Relaxed structures from a DFT study of Ru substituting for Al at the Σ5 (310)[001] symmetric tilt grain boundary in CsCl-type RuAl

They can include metastable forms and reference structures, such as a clean host or a free molecule. Learned potentials proposed many of the starting structures, and made any amorphous part.

A slab (Al77Ru79, net moment 6.1 μB), relaxed in r2SCAN with the first 24 atoms held:
156
Lattice="8.9491 0 0 0 9.4332 0 0 0 37.64" pbc="T T F"
Al 0.002 8.624 17.707
Al 2.985 8.624 17.707
Al 5.968 8.624 17.707
Ru 1.493 3.805 18.046
Ru 4.476 3.805 18.046
Ru 7.459 3.805 18.046
Al 0.002 1.776 18.647
Al 2.985 1.776 18.647
Al 5.968 1.776 18.647
Ru 0.002 6.536 18.913
Ru 2.985 6.536 18.913
Ru 5.968 6.536 18.913
Ru 1.493 8.679 19.827
Ru 4.476 8.679 19.827
Ru 7.459 8.679 19.827
Al 0.002 4.094 20.071
Al 2.985 4.094 20.071
Al 5.968 4.094 20.071
Ru 1.493 5.921 20.908
Ru 4.476 5.921 20.908
Ru 7.459 5.921 20.908
Al 0.002 0.979 21.171
Al 2.985 0.979 21.171
Al 5.968 0.979 21.171
Ru 0.003 2.758 6.511
Ru 2.994 2.767 6.49
Ru 5.96 2.766 6.489
Ru 1.52 0.977 7.503
Ru 4.477 0.99 7.476
Ru 7.433 0.978 7.505
Al 0.002 5.438 7.578
Al 2.985 5.39 7.603
Al 5.967 5.389 7.604
Ru 0.001 8.41 8.331
Ru 1.489 3.586 8.401
Ru 4.476 3.566 8.396
Ru 7.463 3.586 8.4
Al 2.992 8.39 8.377
Al 5.96 8.392 8.378
Ru 4.476 6.483 9.225
Ru 1.496 6.487 9.26
Ru 7.457 6.487 9.26
Al 0.002 1.734 9.431
Al 2.996 1.722 9.448
Al 5.957 1.722 9.448
Ru 1.474 9.257 10.251
Ru 4.476 9.279 10.299
Ru 7.479 9.257 10.252
Al 0.001 4.63 10.35
Al 2.996 4.627 10.354
Al 5.956 4.627 10.354
Ru 1.496 2.711 11.227
Ru 4.476 2.729 11.233
Ru 7.456 2.711 11.227
Al 0.002 7.393 11.238
Al 2.995 7.408 11.221
Al 5.957 7.408 11.22
Al 0.002 0.832 12.186
Al 2.998 0.839 12.201
Al 5.954 0.839 12.201
Ru 1.495 5.553 12.194
Ru 4.476 5.558 12.206
Ru 7.456 5.552 12.194
Al 0.002 3.637 13.097
Al 2.983 3.638 13.105
Al 5.968 3.638 13.105
Ru 1.495 8.386 13.101
Ru 4.476 8.376 13.122
Ru 7.457 8.386 13.101
Ru 1.491 1.781 14.083
Ru 4.476 1.784 14.092
Ru 7.461 1.782 14.083
Al 0.002 6.535 14.091
Al 2.981 6.535 14.093
Al 5.971 6.535 14.093
Ru 1.492 4.601 14.955
Ru 4.476 4.602 14.959
Ru 7.46 4.601 14.955
Al 0.001 9.305 14.988
Al 2.984 9.306 14.992
Al 5.969 9.306 14.992
Al 0.002 2.808 15.983
Al 2.982 2.81 15.984
Al 5.971 2.81 15.984
Ru 1.492 7.444 16.042
Ru 4.476 7.44 16.05
Ru 7.46 7.443 16.042
Al 0.002 5.482 16.719
Al 2.982 5.482 16.721
Al 5.969 5.481 16.721
Ru 1.493 0.942 16.872
Ru 4.476 0.943 16.873
Ru 7.46 0.942 16.872
Ru 1.493 2.96 21.758
Ru 4.476 2.96 21.757
Ru 7.459 2.959 21.758
Al 0.001 7.744 21.859
Al 2.984 7.744 21.859
Al 5.968 7.744 21.859
Al 0.002 4.818 22.831
Al 2.985 4.818 22.831
Al 5.968 4.818 22.831
Ru 1.493 0.104 22.896
Ru 4.476 0.104 22.896
Ru 7.459 0.104 22.896
Ru 1.493 6.716 23.72
Ru 4.476 6.716 23.72
Ru 7.459 6.716 23.72
Al 0.002 2.025 23.753
Al 2.985 2.025 23.753
Al 5.968 2.025 23.753
Ru 1.494 3.871 24.693
Ru 4.477 3.871 24.693
Ru 7.46 3.871 24.693
Al 0.002 8.561 24.753
Al 2.985 8.561 24.753
Al 5.968 8.561 24.753
Al 0.003 5.782 25.606
Al 2.986 5.782 25.606
Al 5.969 5.782 25.606
Ru 1.494 1.042 25.653
Ru 4.477 1.042 25.653
Ru 7.46 1.042 25.653
Al 0.003 2.914 26.589
Al 2.986 2.914 26.589
Al 5.969 2.914 26.589
Ru 1.494 7.639 26.611
Ru 4.477 7.639 26.611
Ru 7.46 7.639 26.611
Al 0.004 0.091 27.541
Al 2.987 0.091 27.541
Al 5.97 0.091 27.541
Ru 1.495 4.809 27.464
Ru 4.478 4.809 27.464
Ru 7.461 4.809 27.464
Ru 1.496 2.013 28.548
Ru 4.479 2.013 28.548
Ru 7.462 2.013 28.548
Al 0.003 6.653 28.464
Al 2.986 6.653 28.464
Al 5.969 6.653 28.464
Al 0.004 3.894 29.334
Al 2.986 3.894 29.334
Al 5.97 3.894 29.334
Ru 1.496 8.554 29.495
Ru 4.479 8.554 29.495
Ru 7.462 8.554 29.495
Al 0.003 0.944 30.169
Al 2.986 0.944 30.169
Al 5.969 0.944 30.169
Ru 1.496 5.667 30.341
Ru 4.479 5.667 30.341
Ru 7.462 5.667 30.341
Al 0.003 7.44 31.14
Al 2.986 7.44 31.14
Al 5.969 7.44 31.14

A slab (Al77Ru79, net moment 6.3 μB), relaxed in r2SCAN with the first 24 atoms held:
156
Lattice="8.9491 0 0 0 9.4332 0 0 0 37.64" pbc="T T F"
Al 0.002 8.624 17.707
Al 2.985 8.624 17.707
Al 5.968 8.624 17.707
Ru 1.493 3.805 18.046
Ru 4.476 3.805 18.046
Ru 7.459 3.805 18.046
Al 0.002 1.776 18.647
Al 2.985 1.776 18.647
Al 5.968 1.776 18.647
Ru 0.002 6.536 18.913
Ru 2.985 6.536 18.913
Ru 5.968 6.536 18.913
Ru 1.493 8.679 19.827
Ru 4.476 8.679 19.827
Ru 7.459 8.679 19.827
Al 0.002 4.094 20.071
Al 2.985 4.094 20.071
Al 5.968 4.094 20.071
Ru 1.493 5.921 20.908
Ru 4.476 5.921 20.908
Ru 7.459 5.921 20.908
Al 0.002 0.979 21.171
Al 2.985 0.979 21.171
Al 5.968 0.979 21.171
Ru 0.004 2.754 6.494
Ru 2.987 2.754 6.494
Ru 5.97 2.754 6.494
Ru 1.495 0.965 7.483
Ru 4.479 0.966 7.483
Ru 7.462 0.965 7.483
Al 0.003 5.383 7.596
Al 2.986 5.383 7.596
Al 5.968 5.383 7.596
Ru 1.494 3.551 8.396
Ru 4.477 3.551 8.396
Ru 7.46 3.551 8.396
Al 0.003 8.407 8.423
Al 2.986 8.407 8.423
Al 5.969 8.407 8.423
Ru 1.495 6.485 9.228
Ru 4.478 6.485 9.228
Ru 7.461 6.485 9.228
Al 0.003 1.7 9.443
Al 2.986 1.7 9.443
Al 5.969 1.7 9.443
Al 0.002 4.644 10.338
Al 2.986 4.644 10.338
Al 5.969 4.644 10.338
Ru 1.494 9.274 10.314
Ru 4.478 9.274 10.314
Ru 7.461 9.274 10.314
Ru 1.494 2.732 11.223
Ru 4.477 2.732 11.223
Ru 7.46 2.732 11.223
Al 0.003 7.4 11.211
Al 2.986 7.4 11.211
Al 5.969 7.4 11.211
Al 0.002 0.841 12.195
Al 2.986 0.841 12.195
Al 5.969 0.841 12.195
Ru 1.494 5.555 12.2
Ru 4.477 5.555 12.2
Ru 7.46 5.555 12.2
Al 0.002 3.637 13.101
Al 2.985 3.637 13.1
Al 5.968 3.637 13.1
Ru 1.494 8.379 13.116
Ru 4.477 8.379 13.116
Ru 7.46 8.379 13.116
Ru 1.493 1.782 14.085
Ru 4.476 1.782 14.085
Ru 7.459 1.782 14.085
Al 0.002 6.535 14.093
Al 2.985 6.535 14.093
Al 5.968 6.535 14.093
Ru 1.493 4.601 14.955
Ru 4.476 4.601 14.955
Ru 7.459 4.601 14.955
Al 0.002 9.305 14.993
Al 2.985 9.305 14.993
Al 5.968 9.305 14.993
Al 0.002 2.809 15.983
Al 2.985 2.809 15.983
Al 5.968 2.809 15.983
Ru 1.493 7.439 16.048
Ru 4.476 7.439 16.048
Ru 7.459 7.439 16.048
Al 0.002 5.479 16.721
Al 2.985 5.479 16.721
Al 5.968 5.479 16.721
Ru 1.494 0.942 16.872
Ru 4.476 0.942 16.872
Ru 7.46 0.942 16.872
Ru 1.493 2.962 21.762
Ru 4.476 2.96 21.755
Ru 7.46 2.961 21.762
Al 0.001 7.74 21.862
Al 2.981 7.744 21.858
Al 5.971 7.744 21.858
Al 0.001 4.816 22.837
Al 2.983 4.819 22.83
Al 5.969 4.818 22.83
Ru 1.492 0.102 22.895
Ru 4.476 0.103 22.895
Ru 7.46 0.102 22.896
Ru 1.492 6.711 23.726
Ru 4.476 6.717 23.714
Ru 7.46 6.712 23.727
Al 0.002 2.03 23.75
Al 2.981 2.025 23.752
Al 5.972 2.026 23.752
Ru 1.497 3.88 24.705
Ru 4.477 3.868 24.681
Ru 7.455 3.88 24.706
Al 2.983 8.56 24.748
Al 5.97 8.56 24.749
Al 0.002 8.557 24.759
Ru 4.477 1.042 25.646
Al 0.002 5.77 25.623
Al 3.006 5.772 25.604
Al 5.947 5.774 25.605
Ru 1.495 1.04 25.651
Ru 7.459 1.041 25.652
Al 0.003 2.914 26.558
Al 3.001 2.927 26.574
Al 5.953 2.927 26.575
Ru 1.502 7.615 26.61
Ru 4.476 7.633 26.599
Ru 7.453 7.615 26.611
Al 0.003 0.07 27.521
Al 3.004 0.065 27.521
Al 5.95 0.064 27.521
Ru 1.48 4.794 27.538
Ru 4.477 4.802 27.497
Ru 7.475 4.793 27.536
Ru 1.51 1.988 28.483
Ru 4.478 2.012 28.549
Ru 7.445 1.989 28.485
Al 0.002 6.698 28.459
Al 3.002 6.672 28.462
Al 5.951 6.672 28.46
Ru 0.004 3.859 29.402
Al 2.968 3.87 29.396
Al 5.986 3.871 29.395
Ru 1.492 8.585 29.496
Ru 4.477 8.559 29.502
Ru 7.462 8.586 29.496
Al 5.966 0.949 30.159
Al 0.003 1.015 30.16
Al 2.987 0.95 30.158
Ru 1.476 5.694 30.33
Ru 7.479 5.695 30.325
Ru 4.477 5.68 30.36
Al 0.001 7.497 31.145
Al 2.986 7.475 31.148
Al 5.969 7.474 31.148

A slab (Al77Ru79, net moment 7 μB), relaxed in r2SCAN with the first 24 atoms held:
156
Lattice="8.9491 0 0 0 9.4332 0 0 0 37.64" pbc="T T F"
Al 0.002 8.624 17.707
Al 2.985 8.624 17.707
Al 5.968 8.624 17.707
Ru 1.493 3.805 18.046
Ru 4.476 3.805 18.046
Ru 7.459 3.805 18.046
Al 0.002 1.776 18.647
Al 2.985 1.776 18.647
Al 5.968 1.776 18.647
Ru 0.002 6.536 18.913
Ru 2.985 6.536 18.913
Ru 5.968 6.536 18.913
Ru 1.493 8.679 19.827
Ru 4.476 8.679 19.827
Ru 7.459 8.679 19.827
Al 0.002 4.094 20.071
Al 2.985 4.094 20.071
Al 5.968 4.094 20.071
Ru 1.493 5.921 20.908
Ru 4.476 5.921 20.908
Ru 7.459 5.921 20.908
Al 0.002 0.979 21.171
Al 2.985 0.979 21.171
Al 5.968 0.979 21.171
Ru 0.004 2.754 6.495
Ru 2.987 2.754 6.495
Ru 5.97 2.754 6.495
Ru 1.496 0.965 7.484
Ru 4.478 0.965 7.484
Ru 7.462 0.965 7.484
Al 0.003 5.383 7.596
Al 2.986 5.383 7.596
Al 5.968 5.383 7.597
Ru 1.494 3.551 8.397
Ru 4.477 3.551 8.397
Ru 7.46 3.551 8.397
Al 0.003 8.408 8.424
Al 2.986 8.408 8.424
Al 5.969 8.408 8.424
Ru 1.495 6.485 9.228
Ru 4.478 6.485 9.228
Ru 7.461 6.485 9.228
Al 0.003 1.701 9.443
Al 2.986 1.701 9.443
Al 5.969 1.701 9.443
Al 0.002 4.644 10.338
Al 2.986 4.644 10.338
Al 5.968 4.644 10.338
Ru 1.494 9.275 10.314
Ru 4.478 9.275 10.314
Ru 7.46 9.275 10.314
Ru 1.494 2.732 11.223
Ru 4.477 2.732 11.223
Ru 7.46 2.732 11.223
Al 0.003 7.4 11.211
Al 2.986 7.4 11.211
Al 5.969 7.4 11.211
Al 0.002 0.842 12.195
Al 2.986 0.842 12.195
Al 5.969 0.842 12.195
Ru 1.494 5.556 12.201
Ru 4.477 5.556 12.201
Ru 7.46 5.556 12.201
Al 0.002 3.637 13.101
Al 2.985 3.637 13.101
Al 5.968 3.637 13.101
Ru 1.494 8.379 13.116
Ru 4.477 8.379 13.116
Ru 7.46 8.379 13.116
Ru 1.493 1.782 14.085
Ru 4.476 1.782 14.085
Ru 7.459 1.782 14.085
Al 0.002 6.535 14.093
Al 2.985 6.535 14.093
Al 5.968 6.535 14.093
Ru 1.493 4.601 14.955
Ru 4.476 4.601 14.955
Ru 7.459 4.601 14.955
Al 0.002 9.305 14.993
Al 2.985 9.305 14.993
Al 5.968 9.305 14.993
Al 0.002 2.808 15.983
Al 2.985 2.809 15.983
Al 5.968 2.808 15.983
Ru 1.493 7.439 16.049
Ru 4.476 7.439 16.049
Ru 7.459 7.439 16.049
Al 0.002 5.479 16.721
Al 2.985 5.479 16.721
Al 5.968 5.479 16.721
Ru 1.494 0.942 16.872
Ru 4.476 0.942 16.872
Ru 7.46 0.942 16.872
Ru 1.492 2.961 21.764
Ru 4.476 2.959 21.756
Ru 7.461 2.961 21.764
Al 0.001 7.741 21.861
Al 2.983 7.743 21.858
Al 5.969 7.743 21.858
Al 0.001 4.818 22.834
Al 2.981 4.815 22.834
Al 5.971 4.815 22.833
Ru 1.492 0.105 22.894
Ru 4.476 0.105 22.887
Ru 7.46 0.105 22.894
Ru 1.493 6.716 23.727
Ru 4.476 6.709 23.715
Ru 7.458 6.716 23.728
Al 0.001 2.025 23.761
Al 2.984 2.024 23.755
Al 5.969 2.023 23.755
Ru 1.494 3.871 24.707
Ru 4.476 3.87 24.687
Ru 7.458 3.871 24.707
Al 0.002 8.562 24.748
Al 2.999 8.562 24.734
Al 5.954 8.562 24.734
Ru 4.476 1.029 25.649
Al 0.002 5.786 25.611
Al 2.99 5.783 25.609
Al 5.963 5.783 25.61
Ru 1.496 1.027 25.654
Ru 7.458 1.028 25.655
Al 0.003 2.897 26.592
Al 3.003 2.884 26.579
Al 5.949 2.883 26.579
Ru 1.495 7.646 26.613
Ru 4.477 7.64 26.609
Ru 7.459 7.646 26.613
Al 2.989 0.093 27.546
Al 5.966 0.093 27.546
Ru 1.498 4.791 27.471
Ru 4.477 4.799 27.456
Ru 7.455 4.79 27.471
Al 0.003 0.092 27.554
Ru 4.478 2.01 28.549
Ru 0.003 6.613 28.48
Al 2.996 6.655 28.468
Al 5.958 6.655 28.468
Ru 1.496 2.019 28.553
Ru 7.459 2.02 28.553
Al 3.006 3.892 29.343
Al 5.948 3.892 29.343
Al 0.003 3.89 29.382
Ru 1.504 8.566 29.502
Ru 4.478 8.571 29.503
Ru 7.451 8.565 29.501
Al 0.002 0.944 30.183
Al 2.994 0.967 30.181
Al 5.961 0.966 30.182
Ru 4.477 5.683 30.35
Ru 1.524 5.669 30.357
Ru 7.432 5.67 30.356
Al 0.003 7.44 31.158
Al 3.001 7.459 31.16
Al 5.954 7.458 31.16

A slab (Al77Ru79, net moment 7.5 μB), relaxed in r2SCAN with the first 24 atoms held:
156
Lattice="8.9491 0 0 0 9.4332 0 0 0 37.64" pbc="T T F"
Al 0.002 8.624 17.707
Al 2.985 8.624 17.707
Al 5.968 8.624 17.707
Ru 1.493 3.805 18.046
Ru 4.476 3.805 18.046
Ru 7.459 3.805 18.046
Al 0.002 1.776 18.647
Al 2.985 1.776 18.647
Al 5.968 1.776 18.647
Ru 0.002 6.536 18.913
Ru 2.985 6.536 18.913
Ru 5.968 6.536 18.913
Ru 1.493 8.679 19.827
Ru 4.476 8.679 19.827
Ru 7.459 8.679 19.827
Al 0.002 4.094 20.071
Al 2.985 4.094 20.071
Al 5.968 4.094 20.071
Ru 1.493 5.921 20.908
Ru 4.476 5.921 20.908
Ru 7.459 5.921 20.908
Al 0.002 0.979 21.171
Al 2.985 0.979 21.171
Al 5.968 0.979 21.171
Ru 0.004 2.754 6.495
Ru 2.987 2.755 6.495
Ru 5.97 2.754 6.495
Ru 1.496 0.966 7.484
Ru 4.478 0.966 7.484
Ru 7.462 0.966 7.483
Al 0.002 5.384 7.597
Al 2.985 5.384 7.596
Al 5.968 5.384 7.597
Ru 1.494 3.552 8.397
Ru 4.477 3.552 8.397
Ru 7.46 3.552 8.397
Al 0.003 8.408 8.424
Al 2.986 8.408 8.424
Al 5.969 8.408 8.424
Ru 1.495 6.486 9.228
Ru 4.478 6.486 9.228
Ru 7.461 6.486 9.228
Al 0.003 1.701 9.443
Al 2.986 1.701 9.443
Al 5.969 1.701 9.443
Al 0.002 4.644 10.338
Al 2.985 4.644 10.338
Al 5.968 4.644 10.338
Ru 1.494 9.275 10.314
Ru 4.478 9.275 10.314
Ru 7.46 9.275 10.314
Ru 1.494 2.733 11.223
Ru 4.477 2.733 11.223
Ru 7.46 2.733 11.223
Al 0.002 7.4 11.211
Al 2.985 7.4 11.211
Al 5.969 7.4 11.211
Al 0.002 0.842 12.195
Al 2.985 0.842 12.195
Al 5.969 0.842 12.195
Ru 1.494 5.556 12.201
Ru 4.477 5.556 12.201
Ru 7.46 5.556 12.201
Al 0.002 3.638 13.101
Al 2.985 3.638 13.101
Al 5.968 3.638 13.101
Ru 1.494 8.38 13.116
Ru 4.477 8.379 13.116
Ru 7.46 8.38 13.116
Ru 1.493 1.782 14.086
Ru 4.476 1.782 14.085
Ru 7.459 1.782 14.086
Al 0.002 6.535 14.093
Al 2.985 6.535 14.093
Al 5.968 6.535 14.093
Ru 1.493 4.602 14.955
Ru 4.476 4.602 14.955
Ru 7.459 4.602 14.955
Al 0.002 9.305 14.993
Al 2.985 9.305 14.993
Al 5.968 9.305 14.993
Al 0.002 2.809 15.983
Al 2.985 2.809 15.983
Al 5.968 2.809 15.983
Ru 1.493 7.44 16.049
Ru 4.476 7.439 16.049
Ru 7.459 7.44 16.049
Al 0.002 5.479 16.721
Al 2.985 5.479 16.721
Al 5.968 5.479 16.721
Ru 1.494 0.942 16.872
Ru 4.476 0.942 16.872
Ru 7.46 0.942 16.873
Ru 1.494 2.96 21.756
Ru 4.476 2.959 21.758
Ru 7.459 2.96 21.757
Al 0.001 7.742 21.859
Al 2.985 7.742 21.859
Al 5.968 7.742 21.86
Al 0.001 4.818 22.834
Al 2.985 4.816 22.834
Al 5.967 4.816 22.834
Ru 1.492 0.103 22.893
Ru 4.476 0.103 22.893
Ru 7.46 0.103 22.893
Ru 1.493 6.715 23.723
Ru 4.476 6.713 23.722
Ru 7.458 6.714 23.723
Al 0.002 2.024 23.753
Al 2.981 2.026 23.751
Al 5.972 2.026 23.751
Ru 1.492 3.869 24.696
Ru 4.476 3.867 24.694
Ru 7.46 3.87 24.696
Al 2.983 8.562 24.747
Al 5.97 8.562 24.747
Al 0.001 8.56 24.754
Ru 4.477 1.043 25.642
Al 0.003 5.775 25.61
Al 2.987 5.773 25.613
Al 5.966 5.773 25.613
Ru 1.491 1.04 25.651
Ru 7.463 1.041 25.652
Al 0.003 2.912 26.596
Al 2.982 2.908 26.595
Al 5.972 2.908 26.595
Ru 1.5 7.638 26.613
Ru 4.477 7.64 26.599
Ru 7.454 7.638 26.614
Al 0.003 0.085 27.535
Al 2.997 0.097 27.522
Al 5.958 0.098 27.521
Ru 1.496 4.803 27.486
Ru 4.477 4.794 27.476
Ru 7.459 4.804 27.486
Al 0.003 6.66 28.423
Al 3.017 6.65 28.446
Al 5.938 6.65 28.446
Ru 4.477 2.001 28.545
Ru 1.488 1.99 28.559
Ru 7.467 1.99 28.558
Al 0.003 3.895 29.34
Al 2.993 3.875 29.358
Al 5.961 3.874 29.355
Ru 1.494 8.511 29.497
Ru 7.462 8.511 29.494
Ru 4.478 8.554 29.496
Al 0.002 0.918 30.196
Al 2.983 0.931 30.162
Al 5.972 0.932 30.162
Ru 1.484 5.749 30.32
Ru 7.472 5.747 30.321
Ru 4.48 5.689 30.362
Al 2.99 7.487 31.215
Al 5.967 7.489 31.215
Ru 0 7.497 31.32

A slab (Al77Ru79, net moment 5.6 μB), relaxed in r2SCAN with the first 24 atoms held:
156
Lattice="8.9491 0 0 0 9.4332 0 0 0 37.64" pbc="T T F"
Al 0.002 8.624 17.707
Al 2.985 8.624 17.707
Al 5.968 8.624 17.707
Ru 1.493 3.805 18.046
Ru 4.476 3.805 18.046
Ru 7.459 3.805 18.046
Al 0.002 1.776 18.647
Al 2.985 1.776 18.647
Al 5.968 1.776 18.647
Ru 0.002 6.536 18.913
Ru 2.985 6.536 18.913
Ru 5.968 6.536 18.913
Ru 1.493 8.679 19.827
Ru 4.476 8.679 19.827
Ru 7.459 8.679 19.827
Al 0.002 4.094 20.071
Al 2.985 4.094 20.071
Al 5.968 4.094 20.071
Ru 1.493 5.921 20.908
Ru 4.476 5.921 20.908
Ru 7.459 5.921 20.908
Al 0.002 0.979 21.171
Al 2.985 0.979 21.171
Al 5.968 0.979 21.171
Ru 0.003 2.763 6.471
Ru 3.009 2.802 6.466
Ru 5.945 2.804 6.466
Ru 1.53 0.995 7.49
Ru 4.478 1.006 7.465
Ru 7.422 0.996 7.492
Al 0 5.373 7.584
Al 2.98 5.395 7.58
Al 5.972 5.394 7.58
Ru 1.496 3.551 8.399
Ru 4.475 3.572 8.387
Ru 7.455 3.55 8.4
Al 0.001 8.412 8.376
Al 3.012 8.405 8.383
Al 5.94 8.405 8.384
Ru 1.496 6.507 9.216
Ru 4.477 6.482 9.218
Ru 7.456 6.506 9.217
Al 3.008 1.718 9.438
Al 5.944 1.718 9.439
Ru 0.003 1.637 9.475
Al 2.984 4.648 10.329
Al 5.967 4.647 10.329
Al 0.001 4.659 10.317
Ru 1.506 9.264 10.304
Ru 4.476 9.267 10.302
Ru 7.446 9.264 10.303
Ru 1.489 2.731 11.225
Ru 4.476 2.74 11.23
Ru 7.463 2.73 11.225
Al 0.002 7.381 11.211
Al 3.012 7.367 11.221
Al 5.939 7.368 11.222
Al 0.002 0.833 12.22
Al 3.003 0.841 12.198
Al 5.95 0.84 12.198
Ru 1.495 5.539 12.193
Ru 4.475 5.541 12.203
Ru 7.456 5.539 12.193
Al 0.001 3.643 13.111
Al 3.001 3.641 13.126
Al 5.951 3.642 13.126
Ru 1.499 8.374 13.095
Ru 4.476 8.375 13.123
Ru 7.453 8.375 13.096
Ru 1.497 1.785 14.078
Ru 4.476 1.777 14.096
Ru 7.454 1.786 14.078
Al 0.001 6.536 14.082
Al 2.984 6.531 14.091
Al 5.967 6.531 14.091
Ru 1.491 4.604 14.959
Ru 4.476 4.606 14.971
Ru 7.461 4.604 14.959
Al 0.002 9.305 14.986
Al 2.981 9.302 14.99
Al 5.971 9.302 14.99
Al 0.001 2.806 15.979
Al 2.983 2.81 15.986
Al 5.969 2.81 15.986
Ru 1.491 7.444 16.04
Ru 7.461 7.444 16.04
Ru 4.476 7.439 16.052
Al 0.001 5.482 16.721
Al 2.979 5.484 16.724
Al 5.973 5.484 16.724
Ru 1.493 0.943 16.87
Ru 4.476 0.941 16.873
Ru 7.46 0.943 16.87
Ru 1.493 2.96 21.758
Ru 4.476 2.96 21.757
Ru 7.46 2.96 21.757
Al 0.001 7.744 21.86
Al 2.985 7.744 21.86
Al 5.967 7.744 21.86
Al 0.002 4.818 22.831
Al 2.985 4.818 22.831
Al 5.968 4.818 22.831
Ru 1.493 0.104 22.896
Ru 4.476 0.104 22.896
Ru 7.459 0.104 22.896
Ru 1.493 6.716 23.721
Ru 4.476 6.716 23.721
Ru 7.459 6.716 23.721
Al 0.002 2.025 23.753
Al 2.985 2.025 23.753
Al 5.968 2.025 23.753
Ru 1.494 3.871 24.693
Ru 4.477 3.871 24.693
Ru 7.46 3.871 24.693
Al 0.002 8.561 24.753
Al 2.985 8.561 24.753
Al 5.968 8.561 24.753
Al 0.003 5.782 25.607
Al 2.986 5.782 25.607
Al 5.969 5.782 25.607
Ru 1.494 1.042 25.653
Ru 4.477 1.042 25.653
Ru 7.46 1.042 25.653
Al 0.003 2.914 26.589
Al 2.986 2.914 26.589
Al 5.969 2.914 26.589
Ru 1.494 7.639 26.612
Ru 4.477 7.639 26.612
Ru 7.46 7.639 26.612
Al 0.004 0.091 27.541
Al 2.987 0.091 27.541
Al 5.97 0.091 27.541
Ru 1.495 4.809 27.464
Ru 4.478 4.81 27.464
Ru 7.461 4.81 27.464
Ru 1.496 2.013 28.548
Ru 4.479 2.013 28.548
Ru 7.462 2.013 28.548
Al 0.003 6.653 28.464
Al 2.986 6.653 28.464
Al 5.969 6.653 28.464
Al 0.003 3.894 29.334
Al 2.986 3.894 29.334
Al 5.97 3.894 29.334
Ru 1.495 8.554 29.495
Ru 4.478 8.554 29.495
Ru 7.462 8.554 29.495
Al 0.003 0.944 30.169
Al 2.986 0.944 30.169
Al 5.97 0.944 30.169
Ru 1.496 5.667 30.342
Ru 4.479 5.667 30.342
Ru 7.462 5.667 30.342
Al 0.003 7.441 31.139
Al 2.986 7.441 31.139
Al 5.969 7.441 31.139
